Relaxed structures from a DFT study of the reaction Si-CH3 + H2S → Si-SH + CH4 of one molecule with one Si-CH3 bond in organosilicate glass (SiCOH) with two methyl groups to three Si (modelled as Si27C18O45H54)

They can include metastable forms, forms that only their symmetry keeps from distorting, and reference structures, such as a clean host or a free molecule. Many lattices were held, and may come from another functional. Learned potentials proposed many of the starting structures, and made any amorphous part.

A cell of the film with the gas or its products, at a minimum along the reaction's path (18 C, 56 H, 45 O, 1 S and 27 Si atoms), relaxed in r2SCAN+rVV10:
147
Lattice="12.579 0.0609 0.2249 0.062 11.8359 0.0011 0.2299 -0.0009 12.4264" pbc="T T T"
C 6.615 8.88 0.134
O 8.08 11.337 0.194
H 10.305 2.155 0.274
C 11.322 2.562 0.284
Si 2.552 9.156 0.33
O 0.932 9.277 0.294
H 2.903 4.354 0.426
Si 4.269 11.771 0.356
O 3.141 10.648 0.598
H 9.182 6.016 0.651
H 5.99 8.228 0.75
O 3.65 1.355 0.901
Si 2.188 2.067 0.909
C 10.743 9.546 0.946
Si 12.369 10.373 1.024
Si 6.96 10.466 1.007
H 6.121 6.016 1.066
O 5.622 11.391 1.144
C 2.359 3.858 1.234
H 9.942 10.246 1.193
H 11.59 2.772 1.325
H 1.376 4.331 1.331
H 5.647 4.324 1.294
H 10.79 6.314 1.336
H 10.043 4.717 1.496
C 9.841 5.793 1.498
H 2.631 7.029 1.55
H 4.487 5.621 1.612
H 10.695 8.699 1.634
C 5.536 5.338 1.695
C 3.066 8.025 1.682
H 4.151 7.926 1.759
O 1.239 1.385 2.03
H 2.904 4.015 2.168
O 0.165 10.815 2.317
H 9.021 2.12 2.434
O 7.507 10.188 2.508
H 2.698 8.409 2.638
Si 0.429 0.399 3.006
O 8.57 7.818 3.027
Si 9.063 6.274 3.091
H 8.478 0.774 3.437
O 7.783 5.303 3.399
Si 6.149 5.372 3.425
C 8.857 1.798 3.469
O 11.636 1.207 3.643
Si 8.143 9.257 3.675
H 10.327 10.368 3.687
H 8.082 2.448 3.888
H 3.045 5.326 3.873
H 1.279 5.311 4.031
S 12.515 8.172 3.997
O 5.562 4.1 4.249
O 5.703 6.726 4.234
O 1.343 0.102 4.311
O 10.129 6.081 4.319
Si 10.427 1.976 4.4
H 0.836 8.878 4.409
C 9.574 10.108 4.436
O 10.83 3.558 4.512
C 2.219 5.338 4.589
O 6.994 8.951 4.808
H 12.483 7.246 4.965
H 9.267 11.016 4.957
H 5.137 1.237 5.093
O 1.995 2.523 5.112
H 2.274 6.299 5.113
H 10.059 9.447 5.16
Si 10.402 4.873 5.361
Si 6.392 7.583 5.43
Si 1.602 1.035 5.606
H 6.809 1.593 5.557
C 5.761 1.77 5.817
Si 5.408 3.565 5.791
Si 2.367 3.966 5.795
O 10.331 1.416 5.937
O 7.596 6.719 6.095
O 9.076 4.562 6.242
O 3.9 3.893 6.346
O 11.636 5.292 6.341
H 7.36 11.013 6.342
O 2.786 0.432 6.515
O 0.263 1.026 6.497
O 5.307 7.881 6.583
O 6.462 4.389 6.725
H 5.585 1.332 6.802
Si 7.785 5.311 6.906
O 1.319 4.173 7.041
H 11.478 9.218 6.953
H 12.432 7.742 7.131
O 4.075 10.084 7.132
Si 11.369 1.537 7.176
H 8.747 10.318 7.194
C 7.969 11.087 7.247
H 8.403 0.225 7.252
Si 12.315 4.464 7.594
Si 2.909 11.087 7.617
O 11.484 3.062 7.699
C 11.925 8.536 7.684
O 1.5 10.306 7.657
Si 4.863 8.84 7.8
O 10.838 0.55 8.338
H 11.114 8.077 8.258
H 4.063 2.789 8.638
Si 0.481 9.409 8.557
O 6.141 9.4 8.627
C 8.06 5.647 8.692
Si 6.923 10.837 8.721
O 5.778 0.218 8.825
H 8.869 6.372 8.829
O 3.895 8.031 8.797
H 7.155 6.071 9.142
O 3.247 11.68 9.085
H 8.318 4.734 9.239
C 12.127 5.318 9.205
H 12.642 6.28 9.256
H 2.485 5.436 9.44
H 11.067 5.477 9.427
O 1.355 8.411 9.496
Si 4.475 0.632 9.714
C 4.208 2.446 9.668
O 12.17 10.464 9.711
Si 11.357 0.052 9.794
H 7.974 2.049 9.829
H 12.539 4.672 9.989
Si 2.797 7.822 9.979
H 5.059 2.995 10.086
O 7.797 10.81 10.092
H 3.308 2.708 10.233
O 12.371 1.201 10.346
C 2.692 6.022 10.341
H 3.653 5.68 10.743
O 10.162 11.735 10.792
C 7.94 1.744 10.882
H 1.916 5.803 11.082
Si 8.568 11.836 11.093
O 4.758 0.061 11.205
H 6.912 1.863 11.237
O 3.291 8.637 11.298
H 8.572 2.432 11.453
H 6.338 9.039 11.603
Si 12.717 1.361 11.933
O 1.681 1.805 11.89
H 11.542 3.508 12.161
H 7.785 8.352 12.358
H 10.795 9.182 12.354
O 12.611 11.715 12.55

A cell of the film with the gas or its products, at a minimum along the reaction's path (18 C, 56 H, 45 O, 1 S and 27 Si atoms), relaxed in r2SCAN+rVV10:
147
Lattice="12.579 0.0609 0.2249 0.062 11.8359 0.0011 0.2299 -0.0009 12.4264" pbc="T T T"
H 2.895 4.131 0.248
Si 2.382 9.214 0.157
O 8.142 11.068 0.23
H 7.255 8.091 0.297
O 11.807 0.107 0.383
C 6.411 8.786 0.362
Si 4.316 11.666 0.427
H 8.943 5.805 0.601
O 3.38 10.369 0.659
Si 2.115 1.898 0.94
O 3.554 1.152 1.04
H 11.493 2.984 1.01
H 1.586 6.924 1.032
H 5.626 8.318 0.966
C 10.84 9.328 0.992
Si 12.243 10.499 1.022
C 2.321 3.713 1.079
H 1.342 4.203 1.109
H 6.008 6.024 1.065
Si 6.959 10.376 1.113
H 10.58 6.094 1.211
O 5.721 11.442 1.18
H 5.382 4.38 1.279
C 9.629 5.601 1.431
H 9.924 9.797 1.354
H 9.806 4.523 1.462
H 4.347 5.79 1.606
H 11.062 8.457 1.618
C 5.363 5.397 1.687
S 2.381 7.767 1.716
H 2.845 3.951 2.009
O 1.132 1.391 2.119
O 0.166 10.762 2.323
H 8.908 1.75 2.433
O 7.544 10.162 2.612
O 8.456 7.707 2.933
Si 8.91 6.152 3.029
Si 0.343 0.347 3.058
H 4.614 9.385 3.139
O 7.614 5.223 3.386
Si 5.983 5.367 3.413
H 3.434 10.699 3.394
C 8.734 1.625 3.509
H 8.317 0.624 3.651
O 11.51 1.08 3.677
Si 8.171 9.126 3.693
H 10.475 10.016 3.702
H 7.984 2.363 3.81
H 2.742 5.277 3.775
C 4.09 9.983 3.888
H 0.995 5.316 4.1
O 5.355 4.102 4.218
O 9.988 5.987 4.25
O 5.613 6.725 4.252
O 1.242 0.073 4.375
Si 10.308 1.88 4.412
C 9.712 9.776 4.447
O 10.702 3.468 4.455
H 3.49 9.327 4.521
H 4.82 10.51 4.503
C 1.986 5.335 4.563
O 7.059 8.858 4.861
H 4.859 1.219 5.017
O 1.855 2.521 5.111
H 2.112 6.307 5.053
H 10.121 8.998 5.102
H 9.531 10.666 5.055
Si 10.256 4.783 5.299
H 6.553 1.541 5.424
Si 6.332 7.543 5.455
Si 1.5 1.037 5.645
C 5.518 1.727 5.728
Si 5.213 3.533 5.748
Si 2.193 3.977 5.783
O 10.23 1.382 5.971
O 8.92 4.444 6.154
O 7.462 6.617 6.16
O 3.729 3.922 6.329
O 11.457 5.214 6.304
H 7.276 10.961 6.369
O 0.165 1.034 6.54
O 2.699 0.481 6.566
O 5.236 7.943 6.558
H 11.659 9.328 6.63
H 5.373 1.274 6.712
O 6.312 4.281 6.692
H 12.685 7.892 6.704
Si 7.654 5.17 6.887
O 1.156 4.169 7.038
Si 11.263 1.515 7.212
O 4.002 10.135 7.2
H 8.661 10.255 7.215
H 8.331 0.167 7.271
C 12.053 8.557 7.301
C 7.891 11.032 7.273
Si 12.147 4.45 7.583
H 11.207 7.972 7.675
Si 2.85 11.154 7.684
O 11.347 3.034 7.76
Si 4.777 8.852 7.801
O 1.444 10.385 7.763
O 10.745 0.501 8.353
Si 0.4 9.334 8.421
C 7.98 5.409 8.681
O 3.792 7.976 8.724
O 6.034 9.382 8.674
H 4.103 2.846 8.782
H 8.728 6.194 8.833
Si 6.853 10.8 8.761
O 5.752 0.219 8.885
H 12.457 6.351 9.135
O 3.214 11.764 9.137
H 8.346 4.491 9.151
C 11.961 5.379 9.151
H 7.065 5.72 9.196
O 1.219 8.276 9.35
H 2.398 5.35 9.364
H 10.905 5.524 9.393
O 11.94 10.236 9.576
Si 4.465 0.647 9.789
C 4.246 2.47 9.802
Si 11.334 11.72 9.757
Si 2.668 7.74 9.866
H 12.409 4.789 9.956
H 7.918 2.013 10.108
O 7.723 10.729 10.13
H 5.108 2.987 10.235
O 12.4 0.9 10.341
C 2.598 5.947 10.26
H 3.352 2.733 10.375
H 3.562 5.625 10.669
O 10.101 11.63 10.779
H 1.824 5.721 11
C 7.875 1.598 11.121
O 3.114 8.599 11.178
Si 8.532 11.688 11.165
O 4.72 0.032 11.27
H 6.841 1.665 11.474
H 8.486 2.228 11.777
H 6.251 8.939 11.776
Si 12.617 1.321 11.899
O 1.638 1.466 11.947
H 12.134 3.751 11.894
H 10.655 2.795 12.035
C 11.701 2.854 12.348
H 10.889 8.988 12.393
O 1.127 9.808 12.362

A cell of the film after the reaction, with the volatile product taken out (17 C, 52 H, 45 O, 1 S and 27 Si atoms), relaxed in r2SCAN+rVV10:
142
Lattice="12.579 0.0609 0.2249 0.062 11.8359 0.0011 0.2299 -0.0009 12.4264" pbc="T T T"
H 2.94 4.113 0.223
Si 2.375 9.206 0.176
O 8.14 11.054 0.216
H 7.239 8.083 0.307
O 11.782 0.121 0.377
C 6.396 8.779 0.383
Si 4.297 11.63 0.436
H 8.98 5.885 0.603
O 3.395 10.32 0.737
Si 2.108 1.904 0.923
H 1.702 6.822 0.929
O 3.53 1.125 1.018
H 11.509 3.018 1.047
H 5.624 8.32 1.009
C 10.869 9.321 0.993
Si 12.248 10.52 1.016
C 2.357 3.713 1.057
H 1.387 4.224 1.083
H 6.038 6.007 1.059
Si 6.956 10.376 1.106
H 10.612 6.153 1.237
O 5.721 11.448 1.165
H 5.402 4.366 1.263
H 9.829 4.58 1.443
C 9.656 5.659 1.435
H 9.944 9.775 1.352
H 4.378 5.78 1.604
H 11.11 8.46 1.625
C 5.391 5.379 1.679
S 2.308 7.734 1.709
H 2.884 3.945 1.986
O 1.12 1.421 2.107
O 0.166 10.786 2.317
H 8.95 1.791 2.406
O 7.544 10.18 2.606
Si 8.926 6.175 3.04
O 8.437 7.721 2.963
Si 0.359 0.365 3.055
O 7.645 5.218 3.382
Si 6.012 5.343 3.405
C 8.76 1.643 3.477
H 8.355 0.634 3.594
O 11.535 1.096 3.707
Si 8.135 9.145 3.706
H 10.447 9.988 3.742
H 7.997 2.367 3.779
H 2.774 5.265 3.766
H 1.025 5.301 4.082
O 5.395 4.071 4.208
O 5.622 6.694 4.242
O 1.291 0.08 4.348
O 10.009 6.013 4.256
Si 10.318 1.902 4.407
O 10.708 3.49 4.451
C 2.015 5.328 4.55
C 9.667 9.788 4.483
O 6.979 8.887 4.837
H 2.135 6.304 5.032
H 4.936 1.198 5.09
O 1.873 2.522 5.12
H 9.496 10.701 5.059
H 10.049 9.022 5.167
Si 10.281 4.808 5.302
Si 6.32 7.538 5.439
H 6.621 1.562 5.497
Si 1.513 1.034 5.633
C 5.581 1.741 5.787
Si 5.251 3.542 5.753
Si 2.223 3.98 5.78
O 10.215 1.41 5.966
O 7.496 6.659 6.129
O 8.951 4.483 6.175
O 3.761 3.925 6.319
O 11.496 5.224 6.297
H 7.282 10.977 6.368
O 0.157 1.011 6.498
O 2.697 0.474 6.57
O 5.215 7.882 6.555
O 6.336 4.331 6.679
H 11.582 9.291 6.684
H 5.437 1.318 6.784
H 12.584 7.84 6.758
Si 7.677 5.219 6.88
O 1.192 4.183 7.04
O 4.008 10.108 7.127
Si 11.269 1.521 7.192
H 8.664 10.273 7.221
H 8.321 0.181 7.292
C 7.888 11.042 7.277
C 11.985 8.53 7.36
Si 12.181 4.456 7.576
Si 2.845 11.103 7.641
O 11.388 3.036 7.741
O 1.443 10.321 7.686
H 11.142 7.97 7.777
Si 4.766 8.832 7.771
O 10.746 0.513 8.336
Si 0.391 9.329 8.422
O 6.031 9.359 8.634
C 7.975 5.486 8.675
O 3.771 8.002 8.723
H 4.074 2.774 8.783
H 8.762 6.231 8.828
Si 6.84 10.779 8.753
O 5.724 0.183 8.897
O 3.193 11.661 9.119
H 8.274 4.56 9.176
C 11.982 5.368 9.152
H 7.066 5.861 9.158
H 12.472 6.343 9.151
H 2.415 5.363 9.35
H 10.923 5.502 9.392
O 1.209 8.29 9.373
O 11.98 10.284 9.578
Si 11.327 11.748 9.749
Si 4.418 0.573 9.79
C 4.169 2.392 9.806
Si 2.661 7.751 9.876
H 12.43 4.77 9.952
H 7.869 1.982 10.082
O 7.703 10.695 10.126
O 12.355 0.959 10.347
H 3.245 2.64 10.337
H 5.004 2.917 10.283
C 2.602 5.954 10.254
H 3.564 5.636 10.668
O 10.081 11.621 10.75
H 1.821 5.713 10.983
C 7.838 1.571 11.097
Si 8.515 11.667 11.147
O 3.115 8.593 11.199
O 4.721 11.782 11.269
H 6.806 1.627 11.457
H 8.445 2.212 11.746
H 6.214 8.92 11.803
Si 12.583 1.351 11.91
O 1.607 1.494 11.938
H 12.053 3.772 11.901
H 10.605 2.787 12.132
C 11.665 2.873 12.389
H 10.923 8.97 12.397
O 1.152 9.866 12.358

A cell of the film after the reaction, with the volatile product taken out (17 C, 52 H, 45 O, 1 S and 27 Si atoms), relaxed in r2SCAN+rVV10:
142
Lattice="12.579 0.0609 0.2249 0.062 11.8359 0.0011 0.2299 -0.0009 12.4264" pbc="T T T"
Si 2.368 9.212 0.144
H 3.006 4.079 0.241
O 8.155 11.051 0.216
H 7.254 8.085 0.279
O 11.773 0.164 0.389
C 6.41 8.777 0.369
Si 4.304 11.614 0.435
H 9.012 5.915 0.578
O 3.429 10.282 0.718
Si 2.118 1.896 0.935
C 10.907 9.323 0.924
O 3.52 1.085 1.046
H 11.517 3.05 1.028
H 5.645 8.311 1
Si 12.261 10.551 0.981
C 2.412 3.695 1.075
H 1.469 4.25 1.11
H 6.021 6.051 1.059
Si 6.967 10.37 1.101
H 5.405 4.401 1.246
H 10.644 6.117 1.24
O 5.734 11.442 1.158
H 9.971 9.745 1.293
H 9.806 4.568 1.406
C 9.668 5.653 1.415
S 2.15 7.607 1.52
H 11.169 8.449 1.528
H 4.364 5.795 1.611
C 5.384 5.409 1.675
H 2.956 3.902 2.001
O 1.108 1.425 2.108
O 0.179 10.775 2.296
H 8.939 1.765 2.412
H 1.935 8.419 2.572
O 7.548 10.169 2.603
O 8.462 7.716 2.945
Si 0.354 0.356 3.045
Si 8.936 6.166 3.018
O 7.647 5.221 3.361
Si 6.015 5.354 3.396
C 8.75 1.626 3.483
H 8.338 0.621 3.607
O 11.522 1.065 3.7
H 2.729 5.266 3.733
Si 8.159 9.136 3.695
H 10.459 10.011 3.697
H 7.991 2.356 3.782
H 0.987 5.286 4.075
O 5.395 4.079 4.191
O 10.012 5.991 4.239
O 5.637 6.7 4.248
O 1.284 0.064 4.339
Si 10.313 1.879 4.407
O 10.712 3.466 4.447
C 1.982 5.319 4.529
C 9.699 9.787 4.452
O 7.023 8.873 4.843
H 2.1 6.291 5.021
H 9.526 10.688 5.046
H 4.914 1.2 5.063
O 1.879 2.508 5.098
H 10.106 9.016 5.115
Si 10.275 4.786 5.288
Si 6.344 7.535 5.446
H 6.6 1.554 5.474
Si 1.515 1.023 5.62
Si 5.24 3.542 5.732
C 5.56 1.739 5.763
Si 2.211 3.971 5.756
O 10.216 1.387 5.966
O 8.939 4.456 6.15
O 7.503 6.644 6.148
O 3.75 3.933 6.294
O 11.48 5.213 6.289
H 7.276 10.979 6.368
O 0.163 1.014 6.489
O 2.697 0.461 6.558
O 5.237 7.898 6.553
O 6.325 4.321 6.667
H 11.532 9.319 6.733
H 5.412 1.314 6.758
H 12.542 7.868 6.755
Si 7.676 5.191 6.876
O 1.18 4.165 7.016
O 4.005 10.104 7.142
Si 11.273 1.509 7.189
H 8.659 10.266 7.212
H 8.324 0.175 7.288
C 7.886 11.04 7.275
C 11.959 8.548 7.384
Si 12.172 4.445 7.564
Si 2.845 11.106 7.647
O 11.377 3.026 7.737
O 1.44 10.327 7.699
H 11.132 7.98 7.818
Si 4.775 8.831 7.777
O 10.768 0.495 8.335
Si 0.394 9.33 8.436
O 6.031 9.364 8.649
C 7.985 5.414 8.675
O 3.782 7.981 8.715
H 4.087 2.784 8.773
H 8.73 6.197 8.847
Si 6.844 10.783 8.756
O 5.73 0.188 8.899
H 8.345 4.489 9.137
C 11.985 5.366 9.136
H 12.479 6.34 9.125
O 3.194 11.683 9.117
H 7.063 5.715 9.184
H 2.392 5.334 9.365
H 10.928 5.507 9.38
O 1.219 8.275 9.362
O 11.994 10.279 9.61
Si 4.424 0.588 9.79
C 4.19 2.409 9.798
Si 11.344 11.748 9.758
H 12.435 4.773 9.938
Si 2.669 7.729 9.864
H 7.874 1.988 10.093
O 7.717 10.705 10.124
O 12.372 0.962 10.35
H 3.275 2.67 10.338
H 5.034 2.929 10.263
C 2.608 5.936 10.254
H 3.582 5.618 10.643
O 10.093 11.63 10.754
H 1.852 5.716 11.016
C 7.852 1.577 11.109
O 3.122 8.572 11.186
Si 8.527 11.673 11.15
O 4.721 11.799 11.27
H 6.823 1.636 11.477
H 8.467 2.216 11.751
H 6.216 8.924 11.795
Si 12.598 1.377 11.908
O 1.624 1.498 11.942
H 12.135 3.811 11.905
H 10.652 2.867 12.073
H 10.975 8.998 12.317
O 1.189 9.96 12.319
C 11.704 2.918 12.367

A cell of the film after the gas was taken out (18 C, 54 H, 45 O and 27 Si atoms), relaxed in r2SCAN+rVV10:
144
Lattice="12.579 0.0609 0.2249 0.062 11.8359 0.0011 0.2299 -0.0009 12.4264" pbc="T T T"
C 11.404 2.707 0.248
H 7.492 8.312 0.176
C 6.59 8.919 0.313
O 0.939 9.441 0.306
O 8.13 11.332 0.287
O 12.237 11.821 0.321
Si 2.543 9.206 0.392
H 2.898 4.339 0.471
Si 4.335 11.802 0.472
H 9.045 5.897 0.713
O 3.247 10.637 0.69
H 5.883 8.343 0.918
O 3.671 1.364 1.029
Si 2.199 2.052 1.006
C 10.783 9.509 1.103
Si 7.009 10.51 1.141
H 6.044 6.119 1.152
Si 12.354 10.441 1.153
H 11.622 2.885 1.308
C 2.341 3.857 1.28
H 1.349 4.316 1.34
H 10.668 6.262 1.323
O 5.691 11.463 1.277
H 5.59 4.418 1.361
H 9.942 10.143 1.392
C 9.739 5.728 1.544
H 9.966 4.658 1.58
H 2.477 7.05 1.576
H 4.414 5.696 1.694
C 5.467 5.426 1.773
C 2.894 8.044 1.774
H 10.815 8.64 1.766
H 3.96 7.934 1.987
O 1.248 1.399 2.139
H 2.862 4.048 2.221
H 9.021 1.941 2.504
O 0.192 10.825 2.453
O 7.606 10.259 2.631
H 2.419 8.427 2.685
O 8.506 7.804 3.038
Si 0.442 0.423 3.13
Si 8.997 6.26 3.138
O 7.71 5.312 3.484
Si 6.078 5.436 3.505
C 8.853 1.744 3.569
H 8.466 0.725 3.652
O 11.641 1.229 3.749
Si 8.193 9.242 3.752
H 10.502 10.101 3.802
H 8.083 2.441 3.914
H 2.857 5.456 3.928
H 1.097 5.402 4.182
O 5.453 4.177 4.318
O 5.675 6.801 4.318
O 1.354 0.167 4.442
O 10.076 6.105 4.36
Si 10.419 1.994 4.49
C 9.716 9.901 4.535
O 10.788 3.587 4.571
C 2.067 5.449 4.685
O 7.035 8.991 4.885
H 9.533 10.817 5.103
H 5.024 1.308 5.179
O 1.952 2.616 5.194
H 2.127 6.404 5.218
H 10.097 9.146 5.232
Si 10.347 4.904 5.413
Si 6.38 7.65 5.512
H 6.704 1.681 5.598
Si 1.595 1.128 5.719
C 5.66 1.849 5.886
Si 5.315 3.646 5.862
Si 2.284 4.068 5.88
O 10.327 1.462 6.036
O 7.557 6.764 6.193
O 9.007 4.582 6.273
O 3.82 4.018 6.424
O 11.551 5.326 6.419
H 7.378 11.067 6.417
O 2.788 0.567 6.646
O 0.256 1.119 6.608
O 5.292 8.003 6.643
O 6.394 4.447 6.786
H 5.516 1.412 6.876
H 12.687 7.942 6.943
H 11.654 9.374 6.872
Si 7.738 5.336 6.969
O 1.245 4.246 7.135
H 8.423 0.284 7.319
Si 11.354 1.597 7.285
O 4.082 10.208 7.254
H 8.768 10.377 7.27
C 7.99 11.146 7.321
C 12.087 8.628 7.548
Si 12.238 4.533 7.684
O 11.43 3.118 7.826
O 1.522 10.46 7.825
Si 2.933 11.226 7.752
Si 4.864 8.941 7.882
H 11.263 8.057 7.988
O 10.835 0.586 8.43
Si 0.501 9.454 8.588
O 6.151 9.476 8.709
H 4.138 2.906 8.818
C 8.041 5.629 8.759
Si 6.952 10.902 8.805
O 5.83 0.302 8.93
H 8.825 6.38 8.9
O 3.903 8.109 8.867
H 7.132 6.004 9.242
O 3.299 11.82 9.212
H 8.348 4.71 9.27
C 12.062 5.425 9.276
H 12.579 6.387 9.289
H 2.486 5.483 9.449
H 11.007 5.588 9.517
O 1.353 8.441 9.534
O 12.084 10.408 9.742
Si 4.549 0.726 9.845
C 4.316 2.546 9.838
Si 11.423 11.875 9.866
H 7.955 2.097 9.983
Si 2.794 7.861 10.03
H 12.493 4.804 10.069
H 5.189 3.075 10.233
O 7.829 10.852 10.174
O 12.443 1.122 10.419
H 3.439 2.814 10.436
C 2.699 6.054 10.359
H 3.662 5.707 10.75
O 10.182 11.78 10.886
C 7.949 1.771 11.029
H 1.927 5.819 11.1
Si 8.593 11.863 11.195
O 4.836 0.121 11.325
H 6.929 1.875 11.412
O 3.271 8.651 11.372
H 8.588 2.453 11.599
H 6.373 9.086 11.754
Si 12.727 1.382 12.004
O 1.717 1.728 11.987
H 11.752 3.653 12.137
H 10.832 9.159 12.507
H 10.586 2.402 12.597

A cell of the film with the gas or its products, at a minimum along the reaction's path (18 C, 56 H, 45 O, 1 S and 27 Si atoms), relaxed in r2SCAN+rVV10:
147
Lattice="12.1381 -0.1756 0.0355 -0.1779 12.2876 0.3125 0.0369 0.3095 12.2571" pbc="T T T"
H 10.846 5.039 0.298
O 2.122 11.674 0.368
H 4.212 9.568 0.523
C 4.652 10.573 0.502
H 9.384 2.945 0.589
C 9.975 2.048 0.79
O 4.166 1.003 0.992
H 9.282 1.219 0.969
Si 10.806 9.235 0.994
H 5.625 10.537 0.993
O 7.206 4.485 1.083
Si 5.564 1.767 1.216
O 4.812 6.847 1.25
O 11.959 10.38 1.197
H 12.03 4.209 1.308
C 11.371 5.079 1.257
H 8.385 9.082 1.308
Si 3.458 11.743 1.267
Si 0.185 6.804 1.443
H 8.928 10.765 1.414
O 6.673 0.673 1.692
H 10.523 2.222 1.723
O 11.293 7.867 1.713
C 9.181 9.734 1.685
H 10.622 4.994 2.052
O 5.49 2.954 2.33
Si 6.613 4.135 2.582
O 1.143 6.604 2.742
Si 5.058 6.773 2.837
H 9.163 9.669 2.776
O 3.076 11.393 2.803
O 5.87 5.432 3.211
O 2.187 8.953 3.213
O 6.46 10.635 3.241
H 8.517 2.761 3.31
O 5.919 8.063 3.316
Si 6.776 12.218 3.414
O 8.511 0.145 3.457
O 3.641 6.753 3.606
C 7.969 3.624 3.7
Si 2.165 7.404 3.696
H 11.285 12.05 3.729
H 8.678 4.45 3.825
Si 2.862 10.249 3.909
H 1.76 1.718 4.044
H 0.007 1.964 4.124
Si 5.833 9.443 4.15
O 6.003 0.554 4.249
H 10.754 10.429 4.178
H 11.031 6.87 4.377
H 1.109 3.307 4.473
H 11.412 5.138 4.478
O 4.298 9.792 4.509
C 10.864 11.452 4.545
C 0.96 2.229 4.59
H 7.59 3.355 4.69
C 11.215 6.042 5.066
O 1.971 10.789 5.133
Si 9.263 12.162 5.088
O 1.684 7.329 5.232
H 11.6 11.42 5.353
O 9.645 1.313 5.513
O 6.631 9.346 5.543
H 10.299 5.877 5.636
O 3.849 0.263 5.753
Si 5.444 0.52 5.786
H 5.404 2.955 6.081
Si 0.559 6.529 6.093
O 8.444 11.183 6.099
S 9.793 8.68 6.264
Si 0.99 1.787 6.384
H 9.815 4.206 6.411
O 1.163 5.079 6.494
Si 2.443 11.568 6.497
O 1.388 0.23 6.644
C 5.807 2.103 6.638
Si 7.125 10.42 6.68
H 6.886 2.234 6.756
H 4.204 5.071 6.938
H 10.331 7.645 6.911
O 5.97 11.561 6.871
Si 10.068 1.864 6.988
O 11.682 1.834 7.132
O 2.086 2.722 7.16
C 9.482 3.584 7.243
H 10.292 9.553 7.151
H 8.395 3.666 7.316
O 0.289 7.394 7.444
H 3.698 9.712 7.468
H 5.35 2.106 7.634
Si 1.99 4.275 7.636
C 2.898 10.375 7.814
C 3.656 5.023 7.885
O 9.383 0.865 8.071
H 7.391 8.471 8.097
H 2.033 9.761 8.08
H 9.919 3.986 8.164
H 3.544 6.048 8.259
C 7.297 9.543 8.283
H 4.265 4.468 8.605
H 3.236 10.887 8.721
H 6.395 9.718 8.877
H 8.164 9.857 8.867
O 1.084 4.356 8.989
Si 0.012 7.69 9.013
H 9.839 6.689 9.065
O 11.803 9.11 9.218
Si 9.52 0.219 9.546
H 7.269 4.163 9.58
H 10.953 5.454 9.686
C 10.73 6.526 9.682
O 10.132 11.08 9.707
O 1.39 7.381 9.814
H 6.97 11.857 9.863
H 2.335 1.72 10.083
H 6.426 7.666 10.124
Si 11.287 10.146 10.346
H 3.55 2.986 10.356
H 8.177 5.436 10.406
O 10.392 1.238 10.454
Si 1.288 3.892 10.535
C 7.776 4.425 10.515
H 7.45 0.926 10.646
H 8.618 3.737 10.641
C 7.674 12.26 10.597
C 2.579 2.601 10.687
H 10.48 6.838 10.702
O 0.35 11.272 10.864
O 11.976 3.23 11.13
Si 1.955 6.818 11.216
C 6.3 7.883 11.188
O 3.524 7.184 11.255
H 6.101 8.953 11.295
O 1.727 5.225 11.365
H 7.707 11.571 11.448
O 5.286 5.274 11.649
O 10.699 9.319 11.625
Si 11.176 1.93 11.69
H 2.695 2.284 11.724
H 7.252 7.671 11.689
H 4.834 11.155 11.708
Si 6.587 4.323 11.907
Si 4.965 6.855 11.916
O 6.082 2.771 12.082
O 0.134 1.047 12.217
O 1.164 7.531 12.434
Si 0.588 11.864 12.366
